Relaxed structures from a DFT study of Pd on Mo's site at the 1/2⟨111⟩ edge dislocation in Mo (Im-3m)

They can include metastable forms and reference structures, such as a clean host or a free molecule. Learned potentials proposed many of the starting structures, and made any amorphous part.

The defect in the dipole's cell (Mo608Pd), relaxed in PBEsol with the first 427 atoms held:
609
Lattice="39.4671 0 0 0.48 30.9928 -2.5555 0 0 7.6665" pbc="T T T"
Mo 0.737 15.525 -1.279
Mo 3.352 15.666 -1.283
Mo 16.553 15.688 -1.271
Mo 5.978 15.79 -1.285
Mo 13.926 15.808 -1.269
Mo 8.623 15.868 -1.281
Mo 11.278 15.875 -1.274
Mo 29.684 19.533 -1.282
Mo 27.104 19.623 -1.289
Mo 32.266 19.604 -1.273
Mo 24.531 19.795 -1.278
Mo 34.839 19.768 -1.281
Mo 37.435 19.928 -1.289
Mo 21.933 19.953 -1.27
Mo 0.596 20.058 -1.292
Mo 19.305 20.083 -1.265
Mo 3.249 20.169 -1.292
Mo 16.651 20.191 -1.264
Mo 5.921 20.255 -1.288
Mo 8.605 20.305 -1.281
Mo 11.294 20.31 -1.274
Mo 13.979 20.27 -1.267
Mo 27.971 24.166 -1.327
Mo 25.057 24.304 -1.307
Mo 22.265 24.427 -1.293
Mo 37.087 24.398 -1.264
Mo 19.516 24.539 -1.283
Mo 39.84 24.508 -1.276
Mo 3.116 24.606 -1.279
Mo 16.776 24.633 -1.279
Mo 5.853 24.684 -1.278
Mo 8.585 24.732 -1.278
Mo 11.314 24.739 -1.277
Mo 14.043 24.704 -1.277
Mo 28.253 28.445 -1.284
Mo 31.094 28.434 -1.273
Mo 33.944 28.545 -1.273
Mo 25.401 28.574 -1.285
Mo 22.545 28.731 -1.287
Mo 36.798 28.696 -1.271
Mo 39.632 28.833 -1.274
Mo 19.711 28.874 -1.284
Mo 2.982 28.958 -1.275
Mo 16.897 29.002 -1.282
Mo 5.782 29.067 -1.276
Mo 8.563 29.141 -1.276
Mo 14.105 29.103 -1.283
Mo 11.332 29.156 -1.281
Mo 31.349 24.154 -1.236
Mo 34.287 24.279 -1.249
Mo 7.921 9.15 -0.061
Mo 0.536 0.027 -0.001
Mo 17.433 0.123 -0.001
Mo 3.369 0.162 -0.002
Mo 6.193 0.287 -0.003
Mo 14.602 0.259 -0.001
Mo 8.998 0.365 -0.001
Mo 11.792 0.355 -0.001
Mo 37.024 4.211 -0.005
Mo 0.342 4.321 -0.009
Mo 3.151 4.448 -0.015
Mo 6.005 4.602 -0.018
Mo 14.806 4.567 0.015
Mo 11.882 4.737 0
Mo 8.942 4.756 -0.001
Mo 36.887 8.604 0.007
Mo 39.581 8.703 0.005
Mo 2.783 8.817 0
Mo 5.402 8.957 -0.021
Mo 10.372 9.237 0.008
Mo 36.768 13.08 0.011
Mo 39.395 13.207 0.009
Mo 2.541 13.349 0.006
Mo 5.145 13.5 0.004
Mo 7.76 13.626 0.002
Mo 13.021 13.609 -0.001
Mo 10.391 13.67 0
Mo 34.056 17.456 -0.006
Mo 36.662 17.604 -0.008
Mo 39.271 17.75 -0.011
Mo 2.426 17.883 -0.013
Mo 18.353 17.864 0.012
Mo 5.066 17.995 -0.012
Mo 15.719 17.981 0.014
Mo 7.724 18.072 -0.007
Mo 10.396 18.096 0.002
Mo 13.065 18.064 0.01
Mo 28.889 21.777 -0.039
Mo 31.322 21.8 0.047
Mo 26.404 21.953 -0.046
Mo 33.816 21.99 0.031
Mo 23.836 22.123 -0.01
Mo 36.407 22.143 0.001
Mo 21.19 22.253 0.002
Mo 39.064 22.264 -0.007
Mo 2.286 22.367 -0.008
Mo 15.813 22.448 0.007
Mo 18.508 22.36 0.006
Mo 4.986 22.452 -0.007
Mo 7.693 22.509 -0.004
Mo 10.401 22.529 0.001
Mo 13.109 22.507 0.004
Mo 30.154 26.221 -0.002
Mo 27.205 26.314 -0.014
Mo 33.105 26.345 0.016
Mo 24.314 26.489 -0.017
Mo 35.979 26.508 0.014
Mo 21.483 26.634 -0.013
Mo 38.8 26.642 0.008
Mo 2.124 26.756 0.004
Mo 18.688 26.756 -0.007
Mo 4.898 26.854 0.002
Mo 7.657 26.924 0.001
Mo 10.407 26.95 0
Mo 13.156 26.926 -0.003
Mo 15.914 26.857 -0.004
Mo 32.944 30.681 0
Mo 35.763 30.797 -0.001
Mo 38.594 30.931 -0.001
Mo 12.836 9.119 0.058
Mo 4.847 6.682 1.25
Mo 7.726 6.818 1.226
Mo 26.007 24.257 1.242
Mo 36.157 2.006 1.274
Mo 38.969 2.127 1.272
Mo 2.33 2.26 1.269
Mo 5.179 2.408 1.269
Mo 8.033 2.543 1.271
Mo 13.721 2.477 1.281
Mo 10.875 2.571 1.279
Mo 36.044 6.367 1.277
Mo 38.785 6.46 1.275
Mo 2.066 6.567 1.267
Mo 14.068 6.742 1.31
Mo 11.056 6.852 1.3
Mo 35.934 10.801 1.29
Mo 38.594 10.906 1.29
Mo 1.764 11.03 1.288
Mo 4.369 11.178 1.281
Mo 6.945 11.353 1.271
Mo 12.107 11.42 1.286
Mo 9.524 11.462 1.274
Mo 35.846 15.293 1.283
Mo 38.463 15.43 1.279
Mo 1.608 15.573 1.275
Mo 4.225 15.71 1.271
Mo 6.857 15.822 1.271
Mo 14.804 15.772 1.287
Mo 9.509 15.879 1.276
Mo 12.163 15.86 1.284
Mo 30.546 19.54 1.279
Mo 27.963 19.579 1.267
Mo 25.39 19.734 1.272
Mo 33.125 19.651 1.282
Mo 35.701 19.825 1.271
Mo 22.803 19.905 1.283
Mo 20.184 20.042 1.288
Mo 38.308 19.973 1.265
Mo 1.477 20.097 1.264
Mo 4.138 20.201 1.263
Mo 14.872 20.248 1.29
Mo 17.538 20.157 1.291
Mo 6.814 20.276 1.27
Mo 9.502 20.311 1.276
Mo 12.19 20.302 1.284
Mo 29.027 24.149 1.255
Mo 32.351 24.185 1.327
Mo 35.228 24.321 1.302
Mo 23.188 24.387 1.257
Mo 38.007 24.436 1.286
Mo 1.288 24.542 1.279
Mo 20.43 24.503 1.27
Mo 4.029 24.635 1.277
Mo 17.689 24.604 1.276
Mo 6.765 24.704 1.276
Mo 9.495 24.739 1.278
Mo 12.223 24.732 1.278
Mo 14.953 24.684 1.278
Mo 29.2 28.429 1.274
Mo 26.354 28.522 1.272
Mo 32.042 28.46 1.282
Mo 34.896 28.595 1.284
Mo 23.495 28.68 1.269
Mo 37.745 28.743 1.284
Mo 20.653 28.828 1.27
Mo 1.106 28.876 1.282
Mo 3.917 28.997 1.28
Mo 17.833 28.961 1.272
Mo 6.712 29.097 1.28
Mo 12.255 29.145 1.275
Mo 15.033 29.074 1.272
Mo 9.486 29.154 1.278
Mo 37.95 4.246 2.55
Mo 1.275 4.361 2.545
Mo 4.096 4.495 2.539
Mo 6.971 4.659 2.537
Mo 6.254 9.014 2.521
Mo 8.748 9.203 2.507
Mo 34.926 17.504 2.549
Mo 37.531 17.654 2.547
Mo 0.676 17.796 2.544
Mo 3.303 17.923 2.542
Mo 5.95 18.025 2.544
Mo 29.695 21.763 2.547
Mo 27.233 21.879 2.495
Mo 24.703 22.072 2.538
Mo 0.491 22.3 2.548
Mo 3.185 22.398 2.547
Mo 5.887 22.475 2.549
Mo 25.269 26.432 2.539
Mo 22.421 26.589 2.541
Mo 19.617 26.718 2.547
Mo 1.48 0.072 2.554
Mo 4.312 0.206 2.554
Mo 15.544 0.216 2.554
Mo 7.13 0.321 2.553
Mo 12.727 0.331 2.556
Mo 9.93 0.373 2.554
Mo 35.176 4.148 2.552
Mo 12.871 4.684 2.567
Mo 9.923 4.78 2.555
Mo 37.787 8.635 2.562
Mo 1.008 8.739 2.56
Mo 3.665 8.86 2.552
Mo 13.665 9.045 2.599
Mo 11.18 9.222 2.593
Mo 37.646 13.12 2.566
Mo 0.801 13.253 2.564
Mo 3.409 13.399 2.561
Mo 6.015 13.547 2.559
Mo 13.892 13.569 2.553
Mo 8.635 13.652 2.557
Mo 11.269 13.661 2.556
Mo 32.312 17.377 2.552
Mo 19.227 17.82 2.566
Mo 16.6 17.945 2.569
Mo 13.952 18.041 2.567
Mo 8.614 18.086 2.55
Mo 11.287 18.092 2.56
Mo 32.148 21.854 2.614
Mo 34.668 22.046 2.574
Mo 22.076 22.214 2.556
Mo 37.289 22.186 2.553
Mo 19.405 22.326 2.561
Mo 16.712 22.421 2.562
Mo 8.596 22.52 2.553
Mo 11.304 22.526 2.557
Mo 14.012 22.491 2.56
Mo 31.135 26.246 2.554
Mo 28.195 26.261 2.554
Mo 34.071 26.401 2.572
Mo 36.924 26.555 2.568
Mo 39.732 26.682 2.562
Mo 3.05 26.791 2.558
Mo 16.837 26.826 2.55
Mo 5.819 26.882 2.557
Mo 8.574 26.938 2.556
Mo 11.323 26.948 2.554
Mo 14.074 26.907 2.552
Mo 33.881 30.716 2.556
Mo 36.706 30.841 2.555
Mo 39.539 30.976 2.555
Mo 34.292 1.935 3.829
Mo 37.092 2.045 3.829
Mo 0.443 2.17 3.827
Mo 3.277 2.308 3.824
Mo 14.674 2.425 3.839
Mo 6.132 2.458 3.825
Mo 8.98 2.568 3.826
Mo 11.822 2.555 3.837
Mo 36.957 6.397 3.832
Mo 0.233 6.494 3.828
Mo 2.987 6.605 3.816
Mo 5.788 6.724 3.801
Mo 8.73 6.847 3.791
Mo 36.823 10.834 3.845
Mo 39.476 10.945 3.845
Mo 2.636 11.076 3.842
Mo 5.231 11.236 3.833
Mo 7.805 11.399 3.826
Mo 12.967 11.376 3.841
Mo 10.387 11.468 3.835
Mo 34.094 15.213 3.839
Mo 36.719 15.337 3.837
Mo 39.334 15.478 3.833
Mo 2.48 15.62 3.828
Mo 15.679 15.732 3.841
Mo 5.101 15.752 3.825
Mo 7.739 15.848 3.828
Mo 13.045 15.837 3.841
Mo 10.394 15.881 3.835
Mo 28.822 19.548 3.825
Mo 31.406 19.565 3.838
Mo 26.245 19.673 3.825
Mo 33.982 19.707 3.835
Mo 23.668 19.852 3.836
Mo 36.566 19.879 3.825
Mo 21.06 19.999 3.843
Mo 39.184 20.016 3.82
Mo 2.362 20.134 3.819
Mo 18.423 20.121 3.846
Mo 5.028 20.23 3.821
Mo 15.762 20.221 3.846
Mo 7.709 20.293 3.827
Mo 10.398 20.313 3.834
Mo 13.085 20.288 3.841
Mo 30.25 24.149 3.846
Mo 26.979 24.205 3.786
Mo 24.119 24.346 3.808
Mo 21.346 24.466 3.824
Mo 38.925 24.473 3.838
Mo 2.202 24.575 3.833
Mo 18.602 24.572 3.83
Mo 4.942 24.661 3.832
Mo 7.675 24.72 3.832
Mo 10.405 24.741 3.833
Mo 13.133 24.72 3.833
Mo 15.864 24.66 3.832
Mo 30.148 28.426 3.835
Mo 27.305 28.478 3.828
Mo 32.991 28.498 3.837
Mo 24.448 28.627 3.825
Mo 35.848 28.646 3.84
Mo 21.598 28.781 3.825
Mo 38.689 28.789 3.839
Mo 2.045 28.918 3.836
Mo 18.771 28.919 3.827
Mo 4.851 29.034 3.835
Mo 15.964 29.04 3.828
Mo 7.638 29.122 3.835
Mo 13.179 29.128 3.829
Mo 10.409 29.159 3.832
Mo 12.106 6.833 3.881
Mo 33.33 24.232 3.87
Mo 36.161 24.359 3.853
Mo 2.425 0.117 5.11
Mo 5.254 0.248 5.109
Mo 16.488 0.17 5.109
Mo 8.065 0.348 5.109
Mo 13.663 0.298 5.111
Mo 10.86 0.369 5.109
Mo 36.099 4.179 5.106
Mo 38.878 4.283 5.103
Mo 2.211 4.403 5.099
Mo 5.047 4.546 5.093
Mo 13.843 4.626 5.127
Mo 7.948 4.712 5.099
Mo 10.895 4.772 5.108
Mo 38.685 8.668 5.117
Mo 1.898 8.776 5.114
Mo 4.54 8.907 5.101
Mo 7.095 9.082 5.061
Mo 9.574 9.234 5.087
Mo 35.888 13.042 5.121
Mo 38.521 13.163 5.121
Mo 1.672 13.3 5.119
Mo 4.277 13.45 5.115
Mo 14.762 13.523 5.107
Mo 6.886 13.59 5.114
Mo 12.146 13.64 5.111
Mo 9.513 13.667 5.112
Mo 33.185 17.413 5.106
Mo 35.794 17.554 5.105
Mo 38.4 17.703 5.101
Mo 1.55 17.84 5.099
Mo 17.478 17.906 5.124
Mo 4.184 17.96 5.098
Mo 14.837 18.013 5.123
Mo 6.836 18.051 5.101
Mo 9.504 18.094 5.109
Mo 12.177 18.081 5.118
Mo 28.059 21.819 5.053
Mo 30.495 21.768 5.135
Mo 25.558 22.018 5.081
Mo 35.532 22.096 5.119
Mo 22.958 22.17 5.108
Mo 38.174 22.226 5.106
Mo 1.388 22.334 5.103
Mo 20.299 22.291 5.116
Mo 4.085 22.426 5.103
Mo 17.611 22.392 5.118
Mo 6.79 22.494 5.105
Mo 9.499 22.527 5.11
Mo 12.207 22.519 5.113
Mo 14.913 22.471 5.117
Mo 29.181 26.228 5.112
Mo 32.129 26.291 5.121
Mo 26.233 26.372 5.093
Mo 23.365 26.541 5.095
Mo 35.029 26.457 5.126
Mo 37.864 26.6 5.121
Mo 1.196 26.72 5.116
Mo 20.548 26.677 5.101
Mo 3.974 26.824 5.113
Mo 17.761 26.792 5.105
Mo 6.739 26.905 5.112
Mo 9.491 26.947 5.111
Mo 12.239 26.94 5.108
Mo 14.993 26.884 5.107
Mo 32.009 30.654 5.112
Mo 34.821 30.755 5.111
Mo 37.65 30.886 5.111
Mo 12.011 9.179 5.168
Mo 32.975 21.922 5.159
Mo 6.746 6.771 6.35
Mo 35.223 1.969 6.385
Mo 38.03 2.085 6.383
Mo 1.385 2.214 6.382
Mo 4.227 2.357 6.38
Mo 15.628 2.372 6.396
Mo 7.084 2.505 6.384
Mo 12.77 2.521 6.391
Mo 9.927 2.575 6.386
Mo 37.871 6.428 6.387
Mo 1.149 6.53 6.381
Mo 3.913 6.644 6.367
Mo 13.098 6.794 6.433
Mo 9.837 6.851 6.375
Mo 37.71 10.868 6.401
Mo 0.888 10.987 6.401
Mo 3.505 11.125 6.396
Mo 6.089 11.297 6.385
Mo 13.826 11.325 6.396
Mo 8.665 11.438 6.381
Mo 11.248 11.452 6.396
Mo 34.971 15.251 6.394
Mo 37.592 15.383 6.391
Mo 19.165 15.547 -1.275
Mo 23.387 8.579 -0.068
Mo 26.003 4.094 0.005
Mo 28.743 4.062 -0.006
Mo 31.499 4.062 -0.001
Mo 34.254 4.12 -0.003
Mo 23.232 4.164 0.011
Mo 20.461 4.284 0.006
Mo 17.655 4.411 0.012
Mo 26.08 8.506 0.042
Mo 28.761 8.474 0.013
Mo 31.473 8.481 0.002
Mo 34.185 8.527 0.006
Mo 20.672 8.674 -0.007
Mo 17.997 8.785 -0.006
Mo 15.367 8.926 0.016
Mo 28.776 12.898 -0.013
Mo 31.457 12.916 0.005
Mo 26.121 12.956 -0.013
Mo 34.121 12.977 0.009
Mo 23.467 13.067 -0.01
Mo 20.845 13.177 -0.013
Mo 18.233 13.32 -0.009
Mo 15.631 13.474 -0.004
Mo 28.803 17.338 -0.002
Mo 31.436 17.349 -0.004
Mo 26.179 17.431 -0.001
Mo 23.573 17.577 0.003
Mo 20.969 17.728 0.007
Mo 30.145 30.627 -0.001
Mo 27.349 30.668 -0.003
Mo 24.532 30.782 0
Mo 21.697 30.925 -0.001
Mo 30.587 1.848 1.274
Mo 25.04 1.926 1.281
Mo 27.821 1.853 1.279
Mo 33.363 1.905 1.274
Mo 22.24 2.037 1.282
Mo 19.423 2.172 1.285
Mo 16.58 2.319 1.284
Mo 25.121 6.315 1.279
Mo 27.851 6.269 1.276
Mo 30.577 6.262 1.278
Mo 33.308 6.298 1.278
Mo 22.386 6.399 1.28
Mo 19.645 6.497 1.281
Mo 16.887 6.613 1.294
Mo 27.881 10.698 1.269
Mo 30.569 10.689 1.278
Mo 33.257 10.725 1.285
Mo 22.533 10.843 1.261
Mo 25.199 10.755 1.261
Mo 19.889 10.956 1.263
Mo 17.269 11.093 1.268
Mo 14.682 11.265 1.28
Mo 27.911 15.141 1.269
Mo 30.563 15.121 1.275
Mo 25.268 15.229 1.267
Mo 33.215 15.18 1.283
Mo 22.645 15.358 1.27
Mo 20.035 15.499 1.277
Mo 17.425 15.643 1.284
Mo 21.573 8.639 2.53
Mo 24.242 8.556 2.503
Mo 18.886 8.746 2.549
Mo 27.01 12.947 2.536
Mo 24.351 13.018 2.537
Mo 21.724 13.126 2.546
Mo 19.102 13.272 2.544
Mo 18.379 0.075 2.554
Mo 24.158 4.146 2.557
Mo 26.923 4.063 2.551
Mo 29.665 4.052 2.555
Mo 32.416 4.078 2.553
Mo 21.398 4.254 2.567
Mo 18.592 4.364 2.564
Mo 15.763 4.511 2.57
Mo 26.937 8.494 2.609
Mo 29.668 8.472 2.552
Mo 32.38 8.492 2.56
Mo 35.088 8.55 2.561
Mo 16.236 8.875 2.56
Mo 29.674 12.902 2.553
Mo 32.347 12.93 2.561
Mo 35.006 13.008 2.566
Mo 16.498 13.422 2.551
Mo 29.682 17.331 2.553
Mo 27.052 17.39 2.554
Mo 24.442 17.525 2.558
Mo 21.839 17.678 2.561
Mo 28.282 30.645 2.554
Mo 31.075 30.637 2.555
Mo 25.473 30.739 2.554
Mo 22.642 30.876 2.555
Mo 28.742 1.844 3.833
Mo 25.968 1.899 3.837
Mo 31.511 1.86 3.829
Mo 23.177 1.997 3.838
Mo 20.364 2.126 3.838
Mo 17.531 2.268 3.84
Mo 26.047 6.254 3.808
Mo 28.761 6.261 3.833
Mo 31.485 6.271 3.834
Mo 34.221 6.317 3.833
Mo 20.558 6.46 3.832
Mo 17.809 6.573 3.844
Mo 28.776 10.69 3.829
Mo 31.463 10.695 3.837
Mo 34.152 10.748 3.842
Mo 23.442 10.779 3.832
Mo 26.105 10.769 3.794
Mo 20.767 10.92 3.816
Mo 18.138 11.045 3.822
Mo 15.54 11.204 3.83
Mo 28.794 15.125 3.827
Mo 31.448 15.134 3.833
Mo 26.145 15.19 3.823
Mo 23.517 15.312 3.824
Mo 20.904 15.452 3.83
Mo 18.296 15.595 3.838
Mo 23.331 6.402 3.854
Mo 15.017 6.694 3.859
Mo 19.325 0.028 5.109
Mo 25.081 4.114 5.113
Mo 27.836 4.06 5.115
Mo 30.582 4.054 5.109
Mo 33.335 4.097 5.108
Mo 22.313 4.209 5.112
Mo 19.528 4.323 5.119
Mo 16.711 4.458 5.125
Pd 25.166 8.526 5.108
Mo 27.919 8.478 5.116
Mo 30.586 8.474 5.115
Mo 33.284 8.508 5.115
Mo 22.412 8.61 5.091
Mo 35.986 8.576 5.118
Mo 19.763 8.708 5.099
Mo 17.112 8.829 5.111
Mo 14.514 8.981 5.137
Mo 27.894 12.919 5.104
Mo 30.566 12.905 5.111
Mo 25.234 12.989 5.095
Mo 33.235 12.95 5.119
Mo 22.593 13.097 5.093
Mo 19.973 13.224 5.099
Mo 17.365 13.37 5.104
Mo 30.558 17.334 5.108
Mo 27.925 17.359 5.109
Mo 25.309 17.475 5.112
Mo 22.706 17.628 5.116
Mo 20.1 17.773 5.12
Mo 29.214 30.632 5.111
Mo 26.41 30.7 5.109
Mo 23.586 30.828 5.111
Mo 20.75 30.971 5.11
Mo 29.666 1.842 6.388
Mo 26.895 1.871 6.391
Mo 32.435 1.88 6.385
Mo 24.112 1.963 6.392
Mo 21.304 2.081 6.393
Mo 18.477 2.219 6.396
Mo 24.195 6.299 6.417
Mo 26.915 6.311 6.37
Mo 29.67 6.257 6.39
Mo 32.398 6.281 6.389
Mo 35.132 6.34 6.389
Mo 21.473 6.429 6.388
Mo 18.732 6.535 6.394
Mo 15.955 6.652 6.411
Mo 26.957 10.676 6.358
Mo 29.672 10.69 6.388
Mo 32.363 10.709 6.394
Mo 24.293 10.818 6.393
Mo 35.044 10.773 6.4
Mo 21.649 10.88 6.371
Mo 19.014 10.998 6.374
Mo 16.402 11.146 6.383
Mo 29.679 15.118 6.384
Mo 27.027 15.162 6.378
Mo 32.332 15.153 6.392
Mo 24.393 15.265 6.378
Mo 21.775 15.404 6.383

The defect in the perfect supercell (Mo215Pd), relaxed in PBEsol with the first 40 atoms held:
216
Lattice="21.6841 0 0 10.8421 19.9182 3.8332 0 0 7.6665" pbc="T T T"
Mo 13.553 0 0
Mo 14.456 0 2.556
Mo 14.456 8.853 2.556
Mo 9.035 13.279 2.556
Mo 11.746 13.279 2.556
Mo 14.456 13.279 2.556
Mo 17.167 13.279 2.556
Mo 13.553 2.213 3.833
Mo 13.553 6.639 3.833
Mo 13.553 11.066 3.833
Mo 21.684 15.492 3.833
Mo 24.395 15.492 3.833
Mo 27.105 15.492 3.833
Mo 12.649 0 5.111
Mo 12.649 8.853 5.111
Mo 9.939 13.279 5.111
Mo 12.649 13.279 5.111
Mo 15.36 13.279 5.111
Mo 18.07 13.279 5.111
Mo 23.491 17.705 5.111
Mo 26.202 17.705 5.111
Mo 11.746 11.066 6.389
Mo 14.456 11.066 6.389
Mo 19.877 15.492 6.389
Mo 22.588 15.492 6.389
Mo 25.298 15.492 6.389
Mo 28.009 15.492 6.389
Mo 13.553 8.853 7.667
Mo 10.842 13.279 7.667
Mo 13.553 13.279 7.667
Mo 16.263 13.279 7.667
Mo 24.395 17.705 7.667
Mo 12.649 11.066 8.944
Mo 15.36 11.066 8.944
Mo 20.781 15.492 8.944
Mo 23.491 15.492 8.944
Mo 26.202 15.492 8.944
Mo 28.912 15.492 8.944
Mo 22.588 17.705 10.222
Mo 25.298 17.705 10.222
Mo 2.711 0 0.002
Mo 5.422 0 0.005
Mo 8.131 0.001 0
Mo 10.842 0 0.001
Mo 16.264 0.001 0
Mo 18.976 0.001 0.001
Mo 1.792 2.167 1.309
Mo 4.487 2.25 1.259
Mo 7.228 2.209 1.283
Mo 9.938 2.213 1.279
Mo 12.65 2.213 1.278
Mo 15.358 2.213 1.278
Mo 18.074 2.215 1.276
Mo 20.78 2.213 1.276
Mo 7.23 6.642 1.282
Mo 9.939 6.64 1.279
Mo 12.65 6.64 1.279
Mo 15.359 6.64 1.278
Mo 23.476 6.68 1.304
Mo 22.614 4.425 2.495
Mo 6.316 8.842 2.55
Mo 3.619 0.002 2.56
Mo 6.316 0.011 2.551
Mo 9.035 -0.001 2.559
Mo 11.745 0 2.555
Mo 17.167 0 2.556
Mo 19.88 0.003 2.556
Mo 3.631 4.427 2.608
Mo 6.315 4.428 2.57
Mo 9.032 4.426 2.557
Mo 11.745 4.426 2.558
Mo 14.456 4.426 2.556
Mo 17.168 4.426 2.553
Mo 19.881 4.428 2.558
Mo 9.035 8.854 2.558
Mo 11.745 8.853 2.555
Mo 17.167 8.852 2.556
Mo 19.879 8.852 2.554
Mo 22.582 8.864 2.562
Mo 25.299 8.85 2.558
Mo 22.587 13.279 2.556
Mo 28.008 13.278 2.556
Mo 2.71 2.211 3.834
Mo 5.422 2.213 3.835
Mo 8.13 2.215 3.835
Mo 10.842 2.213 3.835
Mo 16.264 2.213 3.833
Mo 18.976 2.214 3.833
Mo 21.684 2.214 3.838
Mo 5.422 6.639 3.831
Mo 8.13 6.639 3.835
Mo 10.842 6.639 3.834
Mo 16.263 6.639 3.832
Mo 18.975 6.638 3.833
Mo 21.684 6.64 3.833
Mo 24.396 6.643 3.834
Mo 8.131 11.065 3.832
Mo 10.842 11.066 3.833
Mo 16.262 11.066 3.834
Mo 18.975 11.066 3.835
Mo 21.682 11.068 3.836
Mo 24.395 11.067 3.833
Mo 27.106 11.067 3.832
Mo 10.843 15.493 3.834
Mo 13.553 15.492 3.834
Mo 16.263 15.492 3.834
Mo 18.974 15.492 3.834
Mo 29.816 15.493 3.833
Mo 1.806 0.003 5.11
Mo 7.226 0.001 5.114
Mo 9.939 0 5.111
Mo 15.36 0 5.112
Mo 18.07 -0.001 5.109
Mo 20.79 0.011 5.119
Mo 7.225 4.425 5.11
Mo 9.939 4.427 5.115
Mo 12.649 4.426 5.111
Mo 15.36 4.427 5.109
Mo 18.074 4.427 5.111
Mo 20.791 4.425 5.098
Mo 23.475 4.427 5.061
Mo 20.79 8.842 5.117
Mo 7.226 8.85 5.112
Mo 9.939 8.853 5.112
Mo 15.361 8.852 5.112
Mo 18.07 8.854 5.108
Mo 23.486 8.851 5.108
Mo 26.208 8.864 5.105
Mo 7.229 13.279 5.111
Mo 20.781 13.277 5.111
Mo 23.493 13.281 5.111
Mo 26.203 13.28 5.11
Mo 9.938 17.704 5.113
Mo 12.651 17.709 5.112
Mo 15.36 17.705 5.11
Mo 18.072 17.706 5.111
Mo 20.78 17.705 5.111
Mo 28.912 17.706 5.113
Mo 4.492 4.428 5.174
Mo 3.631 2.172 6.363
Mo 6.326 2.214 6.392
Mo 9.033 2.214 6.391
Mo 11.747 2.213 6.389
Mo 14.456 2.212 6.388
Mo 17.167 2.213 6.389
Mo 19.876 2.211 6.386
Mo 22.618 2.249 6.412
Mo 6.326 6.64 6.393
Mo 9.031 6.639 6.391
Mo 11.748 6.64 6.389
Mo 14.455 6.64 6.388
Mo 17.168 6.64 6.388
Mo 19.878 6.645 6.384
Mo 22.618 6.604 6.409
Mo 25.313 6.685 6.36
Mo 6.325 11.067 6.388
Mo 9.036 11.066 6.387
Mo 17.168 11.066 6.389
Mo 19.876 11.065 6.39
Mo 22.587 11.066 6.391
Mo 25.297 11.062 6.388
Mo 9.035 15.492 6.389
Mo 11.745 15.491 6.39
Mo 14.454 15.49 6.389
Mo 17.166 15.494 6.389
Mo 11.74 19.907 6.397
Mo -0.001 0 7.664
Pd 2.712 4.422 7.669
Mo 5.475 4.427 7.676
Mo 8.144 4.426 7.673
Mo 10.844 4.427 7.668
Mo 13.553 4.426 7.667
Mo 16.262 4.426 7.666
Mo 18.962 4.427 7.662
Mo 21.631 4.428 7.658
Mo 5.422 8.853 7.671
Mo 8.13 8.852 7.667
Mo 10.842 8.852 7.667
Mo 16.263 8.853 7.666
Mo 18.975 8.852 7.668
Mo 21.684 8.853 7.662
Mo 24.395 8.853 7.666
Mo 8.131 13.278 7.667
Mo 18.974 13.279 7.666
Mo 21.684 13.279 7.665
Mo 24.394 13.279 7.667
Mo 27.105 13.278 7.666
Mo 10.842 17.704 7.669
Mo 13.553 17.704 7.668
Mo 16.265 17.703 7.665
Mo 18.973 17.705 7.666
Mo 21.685 17.705 7.666
Mo 27.105 17.705 7.667
Mo 29.816 17.706 7.669
Mo 4.488 6.604 8.923
Mo 18.073 6.639 8.943
Mo 20.78 6.639 8.942
Mo 7.229 11.066 8.944
Mo 9.938 11.065 8.944
Mo 18.07 11.065 8.946
Mo 20.78 11.067 8.945
Mo 23.492 11.063 8.944
Mo 26.202 11.066 8.943
Mo 9.939 15.493 8.944
Mo 12.65 15.492 8.946
Mo 15.361 15.492 8.944
Mo 18.071 15.491 8.945
Mo 15.366 19.906 8.939
Mo 19.877 13.28 10.221
Mo 25.297 13.279 10.221
Mo 11.746 17.705 10.225
Mo 14.456 17.708 10.223
Mo 17.168 17.704 10.222
Mo 19.878 17.706 10.22
Mo 28.01 17.706 10.223
Mo 30.718 17.705 10.223
